Relaxed surfaces of BaNiO3 (P63/mmc)

Miller indices refer to the conventional cell with roughly a = 5.6 Å, c = 4.8 Å. A slab's termination, or an adsorbate's site, needn't be the most stable one. Unless it was free, the lattice is the bulk crystal's, which may come from another functional.

A (10-10) slab with H added as an adsorbate (8 Ba, 1 H, 8 Ni and 24 O atoms, net moment 3 μB), relaxed in r2SCAN+U with the first 16 atoms held:
41
Lattice="4.7791 5.6504 0 -4.7791 5.6504 0 0 0 23.9557" pbc="T T F"
O -1.193 2.827 6.837
O -1.193 8.477 6.837
Ba -1.197 5.652 6.858
Ba 3.584 5.652 6.858
O 1.197 1.554 7.562
O 1.197 4.099 7.562
O 1.197 7.204 7.562
O 1.197 9.749 7.562
Ni 0.009 2.827 8.244
Ni 2.385 2.827 8.245
Ni 0.009 8.477 8.244
Ni 2.385 8.477 8.245
O -1.193 1.571 8.97
O -1.193 4.082 8.97
O -1.192 7.221 8.97
O -1.192 9.733 8.97
O 1.194 2.831 9.713
O 1.194 8.473 9.712
Ba -3.585 5.65 9.989
Ba 1.236 5.66 9.976
Ba -1.196 2.853 11.485
Ba -1.196 8.452 11.477
O -1.057 5.658 11.76
O 3.607 5.697 11.768
O -3.357 4.313 12.432
O 1.309 4.41 12.499
O -3.42 6.943 12.465
O 1.298 6.902 12.545
Ni -4.678 5.595 13.213
Ni -2.274 5.623 13.21
Ni 0.085 5.639 13.245
Ni 2.459 5.617 13.265
O -1.078 4.353 13.89
O -1.088 6.908 13.929
O 3.595 4.284 13.955
O 3.54 6.931 14.203
Ba 1.436 2.799 14.601
Ba 1.147 8.518 14.603
O -3.448 5.614 14.659
O 1.264 5.593 14.677
H 3.57 6.457 15.047

A (10-10) slab with H added as an adsorbate (8 Ba, 1 H, 8 Ni and 24 O atoms, net moment 1 μB), relaxed in r2SCAN+U with the first 16 atoms held:
41
Lattice="4.7791 5.6504 0 -4.7791 5.6504 0 0 0 23.9557" pbc="T T F"
O -1.193 2.827 6.837
O -1.193 8.477 6.837
Ba -1.197 5.652 6.858
Ba 3.584 5.652 6.858
O 1.197 1.554 7.562
O 1.197 4.099 7.562
O 1.197 7.204 7.562
O 1.197 9.749 7.562
Ni 0.009 2.827 8.244
Ni 2.385 2.827 8.245
Ni 0.009 8.477 8.244
Ni 2.385 8.477 8.245
O -1.193 1.571 8.97
O -1.193 4.082 8.97
O -1.192 7.221 8.97
O -1.192 9.733 8.97
O 1.196 2.819 9.713
O 1.196 8.485 9.713
Ba 1.181 5.652 9.942
Ba -3.645 5.652 9.981
Ba -1.264 2.824 11.491
Ba -1.264 8.479 11.491
O 3.32 5.652 11.59
O -1.425 5.652 11.856
O 1.012 4.399 12.464
O 1.012 6.906 12.465
O -3.682 4.389 12.578
O -3.682 6.914 12.578
Ni 2.244 5.652 13.141
Ni 4.61 5.652 13.099
Ni -0.151 5.652 13.242
Ni -2.517 5.652 13.335
O 3.431 4.378 13.828
O 3.432 6.926 13.829
O -1.304 4.371 13.962
O -1.304 6.932 13.962
Ba 1.229 2.922 14.62
O 1.093 5.652 14.606
Ba 1.229 8.382 14.621
H -4.448 5.655 15.106
O -3.476 5.651 15.078

A (10-10) slab with H added as an adsorbate (8 Ba, 1 H, 8 Ni and 24 O atoms, net moment 1 μB), relaxed in r2SCAN+U with the first 16 atoms held:
41
Lattice="4.7791 5.6504 0 -4.7791 5.6504 0 0 0 23.9557" pbc="T T F"
O -1.193 2.827 6.837
O -1.193 8.477 6.837
Ba -1.197 5.652 6.858
Ba 3.584 5.652 6.858
O 1.197 1.554 7.562
O 1.197 4.099 7.562
O 1.197 7.204 7.562
O 1.197 9.749 7.562
Ni 0.009 2.827 8.244
Ni 2.385 2.827 8.245
Ni 0.009 8.477 8.244
Ni 2.385 8.477 8.245
O -1.193 1.571 8.97
O -1.193 4.082 8.97
O -1.192 7.221 8.97
O -1.192 9.733 8.97
O 1.196 2.831 9.715
O 1.195 8.473 9.712
Ba 1.237 5.646 9.992
Ba -3.573 5.667 10.013
Ba -1.23 2.866 11.399
Ba -1.113 8.469 11.495
O -1.031 5.631 11.738
O 3.67 5.741 11.84
O -3.35 4.258 12.42
O 1.394 4.422 12.527
O -3.419 6.872 12.511
O 1.29 6.905 12.568
Ni -4.657 5.617 13.247
Ni -2.253 5.56 13.196
Ni 0.112 5.605 13.24
Ni 2.491 5.672 13.307
H -1.208 2.296 13.914
O -1.043 4.268 13.861
O -1.085 6.855 13.929
O 3.655 4.368 13.976
O 3.562 7.039 14.269
Ba 1.483 2.769 14.637
O -3.424 5.552 14.622
O 1.262 5.589 14.681
Ba 1.048 8.502 14.662

A (10-10) slab with H added as an adsorbate (8 Ba, 1 H, 8 Ni and 24 O atoms, net moment 1 μB), relaxed in r2SCAN+U with the first 16 atoms held:
41
Lattice="4.7791 5.6504 0 -4.7791 5.6504 0 0 0 23.9557" pbc="T T F"
O -1.193 2.827 6.837
O -1.193 8.477 6.837
Ba -1.197 5.652 6.858
Ba 3.584 5.652 6.858
O 1.197 1.554 7.562
O 1.197 4.099 7.562
O 1.197 7.204 7.562
O 1.197 9.749 7.562
Ni 0.009 2.827 8.244
Ni 2.385 2.827 8.245
Ni 0.009 8.477 8.244
Ni 2.385 8.477 8.245
O -1.193 1.571 8.97
O -1.193 4.082 8.97
O -1.192 7.221 8.97
O -1.192 9.733 8.97
O 1.197 2.823 9.708
O 1.198 8.48 9.707
Ba -3.642 5.651 9.956
Ba 1.187 5.653 9.959
Ba -1.241 2.81 11.507
Ba -1.24 8.491 11.505
O 3.501 5.648 11.793
O -1.439 5.65 11.766
O 0.951 4.362 12.398
O 0.93 6.958 12.391
O -3.716 4.402 12.518
O -3.72 6.9 12.521
Ni 4.631 5.646 13.241
Ni -2.519 5.65 13.193
Ni -0.159 5.655 13.172
Ni 2.258 5.651 13.194
O -1.359 4.383 13.884
O -1.363 6.918 13.887
O 3.543 4.306 13.96
O 3.526 6.973 13.955
Ba 1.129 2.929 14.559
O 1.037 5.655 14.561
Ba 1.114 8.377 14.56
O -3.852 5.651 14.879
H -4.703 5.656 15.341

A (10-10) slab with H added as an adsorbate (8 Ba, 1 H, 8 Ni and 24 O atoms, net moment 1 μB), relaxed in r2SCAN+U with the first 16 atoms held:
41
Lattice="4.7791 5.6504 0 -4.7791 5.6504 0 0 0 23.9557" pbc="T T F"
O -1.193 2.827 6.837
O -1.193 8.477 6.837
Ba -1.197 5.652 6.858
Ba 3.584 5.652 6.858
O 1.197 1.554 7.562
O 1.197 4.099 7.562
O 1.197 7.204 7.562
O 1.197 9.749 7.562
Ni 0.009 2.827 8.244
Ni 2.385 2.827 8.245
Ni 0.009 8.477 8.244
Ni 2.385 8.477 8.245
O -1.193 1.571 8.97
O -1.193 4.082 8.97
O -1.192 7.221 8.97
O -1.192 9.733 8.97
O 1.198 2.831 9.712
O 1.194 8.473 9.71
Ba -3.576 5.656 9.981
Ba 1.218 5.654 9.969
Ba -1.222 2.851 11.481
Ba -1.156 8.471 11.467
O -1.106 5.666 11.736
O 3.594 5.7 11.792
O -3.391 4.286 12.397
O 1.281 4.425 12.49
O -3.521 6.895 12.466
O 1.252 6.912 12.522
Ni -4.725 5.6 13.187
Ni -2.323 5.613 13.181
Ni 0.039 5.65 13.224
Ni 2.417 5.642 13.254
O -1.12 4.364 13.87
O 3.586 4.354 13.946
O -1.149 6.914 13.902
O 3.478 6.987 14.205
Ba 1.361 2.798 14.57
O -3.524 5.595 14.598
Ba 1.102 8.535 14.589
O 1.215 5.607 14.657
H 3.544 6.476 15.024

A (10-10) slab with H added as an adsorbate (8 Ba, 1 H, 8 Ni and 24 O atoms, net moment 1 μB), relaxed in r2SCAN+U with the first 16 atoms held:
41
Lattice="4.7791 5.6504 0 -4.7791 5.6504 0 0 0 23.9557" pbc="T T F"
O -1.193 2.827 6.837
O -1.193 8.477 6.837
Ba -1.197 5.652 6.858
Ba 3.584 5.652 6.858
O 1.197 1.554 7.562
O 1.197 4.099 7.562
O 1.197 7.204 7.562
O 1.197 9.749 7.562
Ni 0.009 2.827 8.244
Ni 2.385 2.827 8.245
Ni 0.009 8.477 8.244
Ni 2.385 8.477 8.245
O -1.193 1.571 8.97
O -1.193 4.082 8.97
O -1.192 7.221 8.97
O -1.192 9.733 8.97
O 1.197 2.819 9.715
O 1.197 8.484 9.715
Ba 1.176 5.652 9.945
Ba -3.529 5.652 9.995
Ba -1.141 2.836 11.482
Ba -1.141 8.468 11.482
O -1.054 5.652 11.612
O 3.7 5.652 11.805
O 1.268 4.395 12.447
O 1.268 6.908 12.447
O -3.585 4.396 12.599
O -3.585 6.909 12.6
Ni 0.039 5.652 13.143
Ni -2.321 5.652 13.181
Ni 2.428 5.651 13.208
Ni 0 0.001 13.299
O -1.123 4.368 13.846
O -1.123 6.936 13.845
O 3.574 4.375 13.947
O 3.574 6.928 13.947
Ba 1.22 2.922 14.598
O 1.215 5.652 14.592
Ba 1.218 8.382 14.597
O -3.87 5.652 15.011
H -4.709 5.653 15.492

A (10-10) slab (8 Ba, 8 Ni and 24 O atoms), relaxed in r2SCAN+U with the first 16 atoms held:
40
Lattice="4.7791 5.6504 0 -4.7791 5.6504 0 0 0 23.9557" pbc="T T F"
O -1.193 2.827 6.837
O -1.193 8.477 6.837
Ba -1.197 5.652 6.858
Ba 3.584 5.652 6.858
O 1.197 1.554 7.562
O 1.197 4.099 7.562
O 1.197 7.204 7.562
O 1.197 9.749 7.562
Ni 0.009 2.827 8.244
Ni 2.385 2.827 8.245
Ni 0.009 8.477 8.244
Ni 2.385 8.477 8.245
O -1.193 1.571 8.97
O -1.193 4.082 8.97
O -1.192 7.221 8.97
O -1.192 9.733 8.97
O 1.197 2.827 9.712
O 1.197 8.477 9.713
Ba 1.189 5.65 9.97
Ba -3.582 5.653 9.969
Ba -1.198 2.825 11.491
Ba -1.192 8.478 11.49
O -1.19 5.655 11.742
O 3.589 5.654 11.746
O -3.581 4.399 12.488
O 1.201 4.399 12.486
O -3.581 6.91 12.487
O 1.2 6.912 12.487
Ni -0.002 0.003 13.213
Ni -2.378 5.654 13.212
Ni -0.002 5.655 13.211
Ni 2.401 5.655 13.213
O -1.19 4.382 13.892
O 3.588 4.38 13.895
O -1.19 6.929 13.893
O 3.59 6.928 13.896
Ba 1.201 2.826 14.598
O -3.578 5.654 14.621
O 1.197 5.654 14.62
Ba 1.2 8.477 14.601

A (11-22) slab (12 Ba, 12 Ni and 36 O atoms), relaxed in r2SCAN+U with the first 30 atoms held:
60
Lattice="7.4005 0 0 0 9.7868 0 0 0 27.7676" pbc="T T F"
Ba 1.701 1.631 11.549
Ba 5.401 3.262 11.549
O 1.701 6.331 11.549
O 5.401 8.35 11.549
O 4.451 0.719 12.353
O 0.75 4.175 12.353
Ni 6.173 0 12.461
Ni 2.472 4.893 12.461
O 4.194 5.612 12.57
O 0.494 9.068 12.57
O 6.944 1.437 13.373
O 3.244 3.456 13.373
Ba 6.944 6.525 13.373
Ba 3.244 8.156 13.373
O 2.294 5.612 14.177
O 5.994 9.068 14.177
Ni 0.315 0 14.286
Ni 4.015 4.893 14.286
O 2.037 0.719 14.394
O 5.737 4.175 14.394
Ba 4.787 1.631 15.198
Ba 1.087 3.262 15.198
O 4.787 6.331 15.198
O 1.087 8.35 15.198
O 0.136 0.719 16.002
O 3.837 4.175 16.002
Ni 1.858 0 16.11
Ni 5.559 4.893 16.11
O 7.28 5.612 16.219
O 3.58 9.068 16.219
O 2.148 8.258 8.143
Ni 3.156 9.435 8.809
O 4.852 8.923 8.982
O 3.782 1.234 9.587
O 0.187 3.281 10.019
Ba 4.014 6.441 9.994
Ba 0.204 8.065 9.953
O 6.603 5.659 10.542
O 2.888 8.963 10.51
Ni 4.642 9.769 10.625
Ni 0.787 4.762 10.675
O 6.341 0.68 10.76
O 2.635 4.173 10.763
O 2.587 1.489 16.939
Ba 2.442 6.578 16.93
Ba 6.159 8.185 16.882
O 6.326 3.45 17.017
O 5.368 5.624 17.788
O 1.67 9.145 17.829
Ni 3.364 0.277 18.007
Ni 7.061 4.889 17.961
O 5.102 0.731 18.053
O 1.435 4.165 18.159
Ba 0.388 1.576 18.696
Ba 4.252 3.311 18.919
O 0.42 6.272 18.899
O 2.888 1.136 19.463
O 6.885 4.14 19.64
Ni 1.192 4.909 19.791
O 2.748 4.951 20.353
